Relaxed structures from a DFT study of these cases:
- an O vacancy with added 2 F near the interface of amorphous Al2O3 on amorphous InGaZnO4
- an O vacancy near the interface of amorphous Al2O3 on amorphous InGaZnO4

They can include metastable forms and reference structures, such as a clean host or a free molecule. Learned potentials proposed many of the starting structures, and made any amorphous part.

A periodic cell (Al52F2Ga20In20O157Zn20), relaxed in r2SCAN:
271
Lattice="11 0 0 0 11 0 0 0 25.6374" pbc="T T T"
O 0.412 10.037 0.24
O 7.569 9.494 0.25
In 2.618 3.969 0.369
Zn 6.975 0.3 0.631
Zn 3.556 0.619 0.685
O 5.736 7.213 0.719
Ga 8.307 4.401 0.767
In 9.48 9.371 0.914
O 5.878 3.252 1.146
Ga 5.642 5.338 1.139
In 0.06 6.197 1.145
In 3.609 7.55 1.061
O 1.428 7.819 1.173
O 3.809 5.42 1.329
Zn 10.939 3.022 1.527
O 3.074 2.286 1.621
O 3.391 9.867 1.55
O 0.345 1.117 1.692
O 9.006 3.028 1.704
O 8.944 5.925 1.689
Zn 1.525 9.727 1.866
O 5.878 0.336 2.349
O 0.841 4.554 2.254
O 8.848 10.762 2.422
Ga 5.854 2.174 2.574
F 9.64 8.144 2.813
O 6.323 5.538 2.967
Ga 10.422 0.422 3.097
O 4.267 7.756 3.092
Ga 2.857 2.132 3.415
In 4.351 9.935 3.42
Zn 8.432 5.89 3.453
Zn 8.853 2.922 3.613
O 0.518 9.913 3.567
O 0.951 6.825 3.72
O 7.171 2.116 3.868
O 4.619 2.733 3.886
Ga 1.293 4.944 4.005
O 3.001 0.434 4.061
Zn 4.942 4.716 4.072
In 7.415 10.94 4.117
Zn 2.831 7.192 4.248
Ga 10.908 8.245 4.184
In 5.985 7.327 4.315
O 1.662 3.064 4.417
O 6.084 9.38 4.402
O 10.116 1.526 4.527
O 9.408 4.484 4.546
O 3.155 5.275 4.583
O 7.9 6.854 5.094
O 2.931 8.886 5.145
Zn 1.767 10.414 5.097
Ga 5.677 2.404 5.527
O 8.806 10.069 5.473
O 6.149 4.212 5.637
Zn 0.022 3.077 5.666
O 6.524 0.848 5.921
O 0.834 4.972 5.92
O 10.674 8.199 5.961
In 8.243 4.91 6.178
O 5.038 6.85 6.152
In 2.744 4.043 6.374
In 9.755 0.589 6.515
O 4.085 2.319 6.594
In 8.645 8.269 6.678
O 0.821 10.79 6.746
Zn 0.246 6.519 6.856
In 3.827 8.302 6.958
O 9.622 2.678 7.055
Zn 2.656 0.974 7.192
O 1.404 2.564 7.183
O 4.087 10.411 7.335
Zn 5.582 5.417 7.422
O 9.363 6.306 7.481
O 1.73 7.664 7.642
In 6.291 10.832 7.681
O 6.984 8.82 7.814
Ga 0.759 9.27 7.844
O 7.341 4.432 7.97
O 3.935 4.51 8.028
O 8.392 0.406 8.15
O 6.025 1.866 8.646
In 8.044 2.538 8.588
Ga 4.374 2.731 8.56
O 10.069 9.044 8.622
In 0.21 3.063 8.839
O 3.275 1.19 9.145
O 4.147 8.337 9.069
Zn 8.5 5.507 9.151
Ga 3.817 10.222 9.244
O 5.854 6.147 9.293
O 1.888 9.763 9.328
O 10.896 1.109 9.509
Zn 2.216 7.619 9.61
O 9.418 3.804 9.697
In 6.258 8.167 9.688
O 5.647 10.397 9.824
O 1.683 3.891 10.02
In 9.315 10.923 10.007
Zn 1.577 0.496 10.127
Ga 9.958 7.902 10.144
O 8.274 7.096 10.262
O 4.522 3.421 10.383
Ga 4.657 5.287 10.374
O 0.447 6.902 10.365
Zn 6.057 1.265 10.567
O 8.02 1.503 10.604
O 3.165 6.412 10.785
Ga 2.866 2.983 11.196
O 9.751 9.371 11.304
In 1.194 5.315 11.604
O 2.151 1.378 11.693
In 9.171 2.83 11.765
O 3.369 9.369 11.809
O 5.417 5.929 12.035
Zn 7.503 6.287 12.007
Ga 4.209 7.511 11.979
O 5.881 8.488 11.969
O 5.182 1.225 12.251
O 10.946 3.668 12.265
O 8.099 4.535 12.39
Zn 4.983 10.327 12.407
O 2.84 4.22 12.53
O 10.105 1.043 12.748
Ga 0.924 1.253 13.044
Ga 9.794 8.944 13.106
O 8.298 7.756 13.219
Ga 2.282 9.124 13.317
Zn 4.345 4.877 13.443
O 0.542 8.275 13.398
O 3.248 7.366 13.506
O 0.593 5.612 13.634
Ga 5.927 2.029 13.691
O 7.785 2.176 13.742
Ga 6.691 8.445 13.778
O 1.519 10.743 13.914
O 5.873 3.833 14.025
Al 0.068 3.993 14.059
Al 7.748 4.06 14.054
O 6.252 10.2 14.063
O 1 2.51 14.327
Al 0.656 6.987 14.635
O 9.488 9.936 14.597
In 9.313 1.069 14.787
O 9.436 3.799 14.829
O 7.471 5.583 15.027
O 3.133 9.247 15.092
O 5.747 7.607 15.22
O 4.137 5.7 15.33
Al 3.656 7.517 15.319
O 5.329 1.448 15.38
O 10.215 7.239 15.598
O 1.984 6.786 15.729
Al 1.956 10.436 15.655
Al 6.198 10.931 15.677
O 3.083 3.405 15.819
Al 5.836 5.679 15.827
Al 8.656 6.486 16.041
Al 1.414 2.521 16.074
O 0.673 4.271 16.059
Al 2.458 5.055 16.061
Al 9.836 8.975 16.062
O 7.842 0.307 16.222
O 2.252 1 16.304
Al 4.601 2.759 16.413
O 8.195 8.239 16.354
O 0.471 9.668 16.376
O 10.541 1.877 16.45
Al 9.827 3.574 16.66
O 5.756 4.094 16.782
O 5.547 9.747 16.793
Al 6.522 8.207 16.93
O 8.088 2.803 17.221
O 8.944 5.143 17.184
O 3.977 7.668 17.264
O 6.666 6.373 17.369
Al 7.3 4.316 17.628
O 2.73 10.159 17.685
Al 7.916 1.152 17.778
O 2.537 5.222 17.825
Al 4.196 9.312 17.833
O 4.289 1.917 17.918
O 1.546 2.588 18.047
Al 2.63 1.048 18.141
Al 0.989 9.587 18.091
Al 2.756 6.881 18.314
O 10.327 3.518 18.498
O 1.391 7.946 18.549
O 6.499 0.53 18.638
Al 1.196 4.313 18.636
O 10.204 9.102 18.579
Al 10.906 1.809 18.668
O 6.773 8.484 18.702
O 0.885 0.224 18.834
O 9.344 0.831 18.762
O 0.15 5.741 18.92
Al 7.235 6.779 19.149
Al 9.493 5.041 19.237
O 7.51 4.694 19.346
O 8.969 6.818 19.335
Al 10.72 7.44 19.287
Al 5.103 1.492 19.454
O 4.57 9.324 19.604
Al 9.504 10.323 19.672
Al 6.406 9.945 19.776
O 3.323 0.863 19.887
O 3.529 6.74 19.897
O 1.984 4.245 20.29
O 5.992 6.357 20.344
O 5.938 2.772 20.447
O 0.498 1.965 20.467
O 8.011 10.175 20.506
Al 1.023 0.236 20.722
Al 4.89 7.751 20.708
O 5.538 0.297 20.841
Al 6.148 4.593 20.785
O 2.079 9.754 20.846
Al 3.777 10.43 20.949
O 9.804 4.693 20.984
Al 3.008 5.495 21.027
O 0.13 7.502 21.002
O 10.48 10.421 21.087
O 6.26 8.73 21.41
Al 1.401 3.051 21.476
O 4.424 4.604 21.643
Al 6.53 1.536 21.798
Al 0.152 5.802 21.846
Al 1.686 8.196 21.767
O 3.701 8.273 21.993
O 8.203 2.088 22.065
Al 8.785 3.833 22.129
O 1.936 6.38 22.092
Al 7.615 9.585 22.129
O 7.226 4.758 22.297
O 1.05 0.493 22.538
O 2.801 2.451 22.462
O 0.746 4.16 22.623
O 3.883 10.9 22.77
Al 4.223 3.388 22.913
Al 10.648 10.282 22.87
O 6.908 0 22.984
O 9.109 9.124 22.996
O 5.657 2.375 23.118
O 10.13 6.097 23.229
Al 2.529 0.889 23.286
O 0.797 8.892 23.293
O 5.152 6.415 23.642
Al 4.198 7.849 23.617
O 9.497 3.346 23.662
Al 6.729 5.755 23.71
Al 8.757 1.737 23.818
Al 9.406 7.537 23.79
Al 5.336 10.751 23.778
O 10.034 0.513 24.206
Al 0.03 4.195 24.238
O 7.689 7.198 24.18
O 5.38 9.061 24.284
O 4.207 3.524 24.679
O 2.871 8.04 24.752
O 2.188 0.704 24.959
Al 5.804 2.555 25.009
Al 1.115 8.463 25.023
O 7.533 1.85 25.105
O 5.186 0.785 25.231
O 1.207 5.271 25.198
Al 6.61 8.19 25.218
O 0.549 2.743 25.289
O 6.894 4.81 25.262
O 10.293 7.801 25.339
Al 0.475 0.902 25.445
F 9.808 4.877 25.408

A periodic cell (Al52F2Ga20In20O157Zn20), relaxed in r2SCAN:
271
Lattice="11 0 0 0 11 0 0 0 25.6374" pbc="T T T"
O 0.257 9.928 0.222
Ga 8.263 3.776 0.307
O 5.459 7.089 0.429
In 2.527 3.873 0.486
Zn 6.848 0.334 0.609
Zn 3.541 0.515 0.663
In 9.302 9.193 0.918
Ga 5.543 5.256 1.011
O 5.761 3.19 1.134
In 0.016 6.098 1.108
In 3.49 7.484 1.078
O 1.339 7.729 1.129
O 9.063 5.313 1.17
O 3.707 5.339 1.362
F 7.687 7.758 1.41
O 3.038 2.155 1.644
O 8.998 2.667 1.615
O 3.314 9.783 1.564
Zn 10.91 2.88 1.674
O 0.339 0.954 1.751
Zn 1.441 9.673 1.814
O 0.901 4.441 2.192
O 5.756 0.268 2.265
Ga 5.77 2.084 2.545
F 9.883 7.681 2.603
O 8.84 10.46 2.564
Zn 8.227 5.98 2.746
O 6.278 5.502 2.757
O 4.344 7.708 3.055
Ga 10.389 0.247 3.151
Ga 2.843 2.021 3.448
In 4.335 9.88 3.416
Zn 8.822 2.838 3.529
O 0.508 9.733 3.55
O 1.132 6.698 3.679
O 7.138 2.006 3.792
O 4.601 2.658 3.885
Zn 4.985 4.66 3.948
Ga 1.348 4.844 3.983
O 2.985 0.347 4.134
Ga 10.977 8.02 4.101
In 6.088 7.333 4.232
In 7.476 10.895 4.234
Zn 2.977 7.079 4.294
O 1.625 2.983 4.386
O 6.075 9.397 4.441
O 9.618 4.224 4.519
O 10.055 1.35 4.56
O 3.227 5.159 4.569
O 8.043 6.726 4.601
O 3.018 8.797 5.141
Zn 1.736 10.232 5.078
Ga 5.747 2.388 5.492
O 6.212 4.199 5.47
Zn 10.966 3.042 5.597
O 8.806 10.039 5.652
O 0.912 4.934 5.928
In 8.276 4.987 5.875
O 10.741 8.116 5.857
O 6.697 0.92 6.015
O 5.186 6.824 6.094
In 2.788 3.998 6.374
O 4.171 2.301 6.573
In 9.85 0.512 6.671
Zn 0.324 6.498 6.809
In 8.803 8.298 6.809
O 0.915 10.717 6.761
In 3.993 8.286 6.931
Zn 2.749 0.924 7.123
O 9.76 2.57 7.132
O 1.499 2.506 7.169
O 9.356 6.29 7.316
O 4.211 10.385 7.326
Zn 5.679 5.36 7.351
O 1.837 7.62 7.617
O 7.445 4.412 7.738
In 6.43 10.831 7.745
O 7.023 8.783 7.811
Ga 0.892 9.226 7.878
O 4.023 4.5 8.006
O 8.486 0.369 8.358
In 8.093 2.555 8.525
Ga 4.415 2.709 8.532
O 10.186 8.887 8.521
O 6.078 1.886 8.647
In 0.263 3.047 8.784
Zn 8.476 5.533 8.994
O 3.348 1.161 9.109
O 4.244 8.298 9.053
Ga 3.905 10.195 9.222
O 5.982 6.08 9.266
O 1.991 9.733 9.346
O 10.971 1.089 9.483
O 9.457 3.872 9.638
Zn 2.292 7.558 9.573
In 6.33 8.136 9.683
O 5.697 10.402 9.871
O 1.688 3.912 10.015
Zn 1.67 0.507 10.069
Ga 10.013 7.918 10.124
O 8.338 7.082 10.215
Ga 4.726 5.271 10.327
In 9.384 0.172 10.39
O 4.541 3.405 10.377
O 0.508 6.927 10.395
Zn 6.035 1.349 10.563
O 7.969 1.706 10.643
O 3.229 6.378 10.76
Ga 2.877 3.014 11.186
O 9.768 9.359 11.301
In 1.21 5.329 11.618
O 2.181 1.397 11.665
In 9.181 3.028 11.689
O 3.412 9.339 11.802
O 5.448 5.911 12.013
Zn 7.521 6.348 11.975
Ga 4.239 7.491 11.97
O 5.924 8.457 11.969
O 5.193 1.22 12.258
O 10.996 3.643 12.291
Zn 5.034 10.316 12.339
O 8.132 4.63 12.444
O 10.079 1.004 12.512
O 2.827 4.214 12.559
Ga 0.89 1.254 12.946
Ga 9.813 8.938 13.112
O 8.313 7.775 13.235
Ga 2.294 9.111 13.284
Zn 4.359 4.883 13.427
O 0.551 8.271 13.41
O 3.258 7.346 13.492
O 0.543 5.62 13.636
Ga 5.945 2.022 13.688
O 7.806 2.193 13.745
Ga 6.698 8.45 13.793
O 1.506 10.748 13.839
O 5.881 3.828 14.007
Al 0.059 3.993 14.095
Al 7.739 4.082 14.072
O 6.261 10.206 14.058
O 0.834 2.397 14.345
O 9.514 9.976 14.588
Al 0.635 6.988 14.65
In 9.316 1.093 14.76
O 9.415 3.805 14.854
O 7.453 5.602 15.043
O 3.102 9.246 15.073
O 5.722 7.621 15.221
O 4.123 5.7 15.332
Al 3.637 7.52 15.313
O 5.326 1.458 15.377
O 10.201 7.265 15.623
Al 1.926 10.457 15.582
O 1.973 6.777 15.728
Al 6.184 10.935 15.671
O 3.058 3.392 15.79
Al 5.817 5.716 15.834
O 0.673 4.258 16.01
Al 1.389 2.507 16.071
Al 2.454 5.049 16.065
Al 8.635 6.513 16.051
Al 9.825 9.009 16.085
O 7.83 0.322 16.21
O 2.239 0.992 16.291
O 8.169 8.274 16.331
O 0.479 9.686 16.347
Al 4.587 2.768 16.401
O 10.503 1.874 16.498
Al 9.777 3.569 16.675
O 5.728 4.119 16.773
O 5.519 9.758 16.789
Al 6.508 8.237 16.937
O 8.049 2.819 17.242
O 8.912 5.155 17.188
O 3.95 7.671 17.285
O 6.642 6.411 17.367
Al 7.259 4.337 17.629
O 2.741 10.178 17.715
Al 7.883 1.156 17.771
O 2.507 5.213 17.841
O 4.281 1.949 17.919
Al 4.191 9.313 17.862
O 1.527 2.592 18.036
Al 2.627 1.056 18.137
Al 0.999 9.601 18.057
Al 2.724 6.881 18.33
O 10.308 3.527 18.489
O 1.363 7.96 18.533
O 10.17 9.112 18.508
O 6.469 0.536 18.634
Al 10.867 1.793 18.623
Al 1.141 4.312 18.642
O 6.747 8.522 18.71
O 0.86 0.218 18.809
O 9.303 0.82 18.757
O 0.107 5.763 18.862
Al 9.445 5.07 19.202
Al 7.193 6.807 19.153
O 7.461 4.766 19.331
O 8.936 6.86 19.314
Al 10.693 7.456 19.252
Al 5.109 1.528 19.464
O 4.548 9.343 19.645
Al 9.46 10.301 19.643
Al 6.369 9.977 19.802
O 3.319 0.906 19.887
O 3.429 6.761 19.954
O 1.841 4.252 20.343
O 5.934 6.405 20.343
O 0.432 1.922 20.427
O 6.001 2.811 20.434
O 7.982 10.178 20.519
Al 0.971 0.207 20.698
Al 6.14 4.638 20.792
Al 4.828 7.763 20.793
O 2.061 9.764 20.837
O 5.55 0.367 20.867
O 9.756 4.742 20.932
Al 3.749 10.483 20.943
Al 2.926 5.48 21.05
O 0.114 7.493 20.98
O 10.442 10.373 21.06
Al 1.271 2.998 21.473
O 6.186 8.794 21.479
O 4.35 4.547 21.563
Al 6.578 1.672 21.817
Al 0.036 5.809 21.802
Al 1.673 8.182 21.777
O 3.597 8.258 22.046
O 8.259 2.359 22.247
O 1.803 6.271 22.16
Al 7.578 9.627 22.156
O 7.189 4.879 22.303
Al 8.865 4.208 22.383
O 0.995 0.482 22.516
O 2.671 2.473 22.503
O 0.375 3.949 22.628
Al 10.599 10.253 22.849
O 3.863 10.93 22.755
Al 4.121 3.406 22.894
O 6.957 0.128 22.991
O 9.061 9.085 22.981
O 5.602 2.464 23.1
O 9.777 5.963 23.091
Al 2.467 0.858 23.298
O 0.748 8.872 23.264
O 4.996 6.381 23.418
Al 6.565 5.798 23.71
Al 4.166 7.867 23.677
Al 5.34 10.753 23.747
Al 9.245 7.474 23.771
Al 8.674 1.73 23.866
O 9.989 0.556 24.178
O 9.288 3.564 24.229
O 7.558 7.19 24.239
Al 0.075 3.922 24.324
O 5.366 9.077 24.314
O 4.036 3.518 24.666
O 2.783 8.007 24.748
O 2.121 0.558 24.96
Al 5.67 2.644 24.977
Al 1.02 8.406 24.992
O 6.69 4.643 25.116
O 5.134 0.83 25.163
O 7.462 1.993 25.153
O 1.007 5.133 25.169
O 10.235 7.679 25.248
O 0.554 2.59 25.38
Al 6.626 8.226 25.4
Al 0.418 0.758 25.5
O 7.581 9.735 25.57

A periodic cell (Al52F2Ga20In20O157Zn20), relaxed in r2SCAN:
271
Lattice="11 0 0 0 11 0 0 0 25.6374" pbc="T T T"
O 7.529 9.536 0.126
Ga 8.306 3.813 0.301
O 0.212 9.905 0.29
In 2.581 3.915 0.484
Zn 6.863 0.262 0.619
O 5.602 7.143 0.566
Zn 3.519 0.523 0.671
Ga 5.631 5.279 1.073
O 9.019 5.406 1.098
In 0.014 6.086 1.074
In 3.535 7.506 1.096
O 1.36 7.706 1.134
In 9.243 9.023 1.125
O 5.783 3.201 1.153
O 3.782 5.375 1.337
O 3.059 2.186 1.632
O 9.077 2.735 1.597
O 3.319 9.794 1.585
Zn 10.996 2.891 1.667
O 0.385 0.971 1.764
Zn 1.442 9.653 1.836
O 0.93 4.494 2.192
O 5.811 0.266 2.311
F 7.692 7.817 2.386
O 8.851 10.532 2.537
Ga 5.825 2.097 2.563
F 10.06 7.585 2.683
O 6.361 5.469 2.838
Zn 8.364 5.748 2.912
Ga 10.405 0.278 3.139
O 4.383 7.718 3.061
Ga 2.884 2.054 3.438
Zn 8.869 2.866 3.521
In 4.307 9.877 3.456
O 0.516 9.769 3.576
O 7.198 2.03 3.788
O 1.304 6.742 3.778
O 4.641 2.662 3.897
Zn 5.058 4.685 4.035
Ga 1.409 4.878 3.978
O 2.994 0.387 4.133
In 6.232 7.424 4.099
O 9.318 4.573 4.227
Ga 0.136 8.039 4.19
In 7.418 10.9 4.17
O 1.616 2.989 4.33
Zn 3.165 7.044 4.421
O 10.106 1.464 4.511
O 6.011 9.447 4.549
O 3.26 5.09 4.599
O 7.962 6.892 5.098
O 2.989 8.843 5.138
Zn 1.751 10.312 5.102
Ga 5.721 2.398 5.531
O 8.815 10.043 5.525
O 6.22 4.19 5.56
Zn 0.144 2.943 5.667
O 0.858 4.897 5.888
O 10.752 8.14 5.928
O 6.677 0.929 5.987
In 8.315 4.983 5.988
O 5.055 6.824 5.971
In 2.801 4.041 6.425
In 9.787 0.545 6.534
O 4.15 2.322 6.611
In 8.699 8.226 6.649
O 0.859 10.762 6.752
Zn 0.332 6.472 6.854
In 4.002 8.323 6.917
O 9.735 2.639 7.04
Zn 2.739 0.939 7.167
O 1.498 2.529 7.191
Zn 5.659 5.425 7.312
O 4.181 10.421 7.323
O 9.449 6.276 7.436
O 1.805 7.634 7.622
In 6.377 10.829 7.692
O 7.438 4.441 7.812
O 7.028 8.806 7.804
Ga 0.82 9.23 7.835
O 4.031 4.524 8.04
O 8.452 0.413 8.187
In 8.085 2.561 8.522
Ga 4.428 2.72 8.573
O 10.128 9.024 8.606
O 6.082 1.88 8.664
In 0.241 3.046 8.819
O 4.224 8.326 9.036
O 3.335 1.172 9.138
Zn 8.527 5.514 9.056
O 5.933 6.128 9.223
Ga 3.882 10.211 9.228
O 1.96 9.749 9.307
O 10.956 1.108 9.535
Zn 2.27 7.6 9.569
O 9.438 3.807 9.664
In 6.322 8.151 9.677
O 5.701 10.393 9.832
O 1.697 3.909 10.001
Zn 1.646 0.48 10.115
Ga 9.996 7.902 10.129
In 9.361 10.953 10.051
O 8.319 7.075 10.238
Ga 4.695 5.295 10.286
O 4.537 3.428 10.386
O 0.492 6.916 10.374
Zn 6.107 1.268 10.571
O 8.052 1.525 10.602
O 3.209 6.406 10.747
Ga 2.877 3.007 11.188
O 9.763 9.362 11.304
In 1.198 5.325 11.602
O 2.165 1.4 11.685
In 9.186 2.86 11.733
O 3.384 9.36 11.799
O 5.443 5.925 11.981
Zn 7.528 6.287 11.978
Ga 4.229 7.503 11.956
O 5.898 8.483 11.959
O 5.196 1.225 12.238
O 10.966 3.662 12.264
O 8.121 4.544 12.398
Zn 5 10.325 12.375
O 2.827 4.231 12.537
O 10.1 1.047 12.733
Ga 0.922 1.268 13.02
Ga 9.796 8.944 13.11
O 8.301 7.755 13.22
Ga 2.288 9.117 13.299
Zn 4.355 4.902 13.402
O 0.544 8.279 13.411
O 3.262 7.357 13.488
O 0.568 5.617 13.639
Ga 5.915 2.038 13.683
O 7.771 2.182 13.753
Ga 6.689 8.442 13.768
O 1.529 10.751 13.883
O 5.865 3.845 14.008
Al 0.058 3.993 14.059
Al 7.742 4.061 14.051
O 6.243 10.195 14.056
O 0.964 2.495 14.341
Al 0.638 6.989 14.646
O 9.483 9.938 14.605
In 9.3 1.069 14.773
O 9.427 3.795 14.836
O 7.462 5.585 15.029
O 3.115 9.24 15.087
O 5.728 7.61 15.213
O 4.12 5.7 15.328
Al 3.644 7.514 15.31
O 5.305 1.453 15.37
O 10.202 7.246 15.619
Al 1.943 10.446 15.623
O 1.973 6.784 15.731
Al 6.172 10.932 15.661
O 3.062 3.405 15.827
Al 5.819 5.69 15.813
Al 8.636 6.498 16.043
Al 1.401 2.522 16.081
O 0.657 4.269 16.074
Al 2.447 5.056 16.073
Al 9.824 8.984 16.083
O 7.813 0.315 16.213
O 2.241 0.998 16.304
Al 4.585 2.763 16.407
O 8.173 8.25 16.353
O 0.474 9.671 16.358
O 10.52 1.872 16.48
Al 9.806 3.576 16.66
O 5.734 4.103 16.766
O 5.519 9.753 16.787
Al 6.499 8.22 16.926
O 8.059 2.81 17.236
O 8.915 5.148 17.187
O 3.951 7.667 17.288
O 6.635 6.392 17.359
Al 7.266 4.326 17.617
O 2.727 10.17 17.706
Al 7.878 1.153 17.768
O 2.506 5.217 17.849
Al 4.184 9.311 17.848
O 4.284 1.942 17.926
Al 2.623 1.058 18.141
O 1.526 2.584 18.054
Al 0.984 9.592 18.069
Al 2.721 6.882 18.329
O 10.303 3.52 18.495
O 10.164 9.101 18.524
O 6.465 0.533 18.642
Al 10.864 1.79 18.622
Al 1.137 4.31 18.63
O 1.359 7.955 18.555
O 6.72 8.504 18.708
O 0.85 0.208 18.822
O 9.299 0.813 18.752
O 0.102 5.755 18.887
Al 7.183 6.791 19.142
Al 9.439 5.058 19.204
O 7.451 4.749 19.327
O 8.924 6.847 19.316
Al 10.679 7.447 19.262
Al 5.104 1.52 19.468
O 4.529 9.346 19.637
Al 9.451 10.296 19.643
Al 6.356 9.969 19.79
O 3.316 0.903 19.887
O 3.437 6.742 19.946
O 1.852 4.24 20.338
O 5.931 6.393 20.349
O 0.417 1.917 20.435
O 5.987 2.803 20.449
O 7.968 10.168 20.509
Al 0.941 0.202 20.71
Al 6.138 4.628 20.786
Al 4.817 7.761 20.756
O 5.545 0.356 20.875
O 9.736 4.74 20.943
O 2.038 9.764 20.85
Al 3.727 10.482 20.937
O 0.085 7.495 20.995
Al 2.922 5.473 21.051
O 10.415 10.364 21.075
Al 1.269 2.997 21.465
O 6.171 8.781 21.465
O 4.352 4.559 21.607
Al 6.582 1.658 21.816
Al 0.02 5.806 21.811
Al 1.637 8.179 21.778
O 3.574 8.239 22.016
Al 7.564 9.613 22.138
O 1.792 6.273 22.151
O 8.253 2.341 22.26
O 7.173 4.855 22.308
Al 8.858 4.191 22.39
O 0.963 0.474 22.527
O 2.655 2.465 22.516
O 0.373 3.951 22.619
O 3.828 10.939 22.745
Al 4.122 3.372 22.9
Al 10.571 10.248 22.867
O 6.952 0.101 23.002
O 9.033 9.082 22.994
O 5.594 2.409 23.114
O 9.777 5.968 23.11
Al 2.429 0.851 23.311
O 0.716 8.858 23.293
O 4.99 6.412 23.543
Al 4.101 7.878 23.643
Al 6.553 5.764 23.712
Al 5.309 10.808 23.719
Al 9.243 7.479 23.789
Al 8.677 1.721 23.884
O 9.973 0.532 24.192
O 9.296 3.551 24.221
O 7.542 7.176 24.201
O 5.307 9.11 24.241
Al 0.095 3.888 24.317
O 4.056 3.494 24.668
O 2.779 8.038 24.769
O 2.1 0.503 24.969
Al 5.691 2.632 25.008
Al 1.004 8.432 25.036
O 6.704 4.626 25.119
O 5.142 0.809 25.193
O 7.471 1.952 25.179
O 1.029 5.104 25.158
Al 6.51 8.228 25.209
O 10.192 7.678 25.299
O 0.561 2.555 25.361
Al 0.396 0.722 25.527
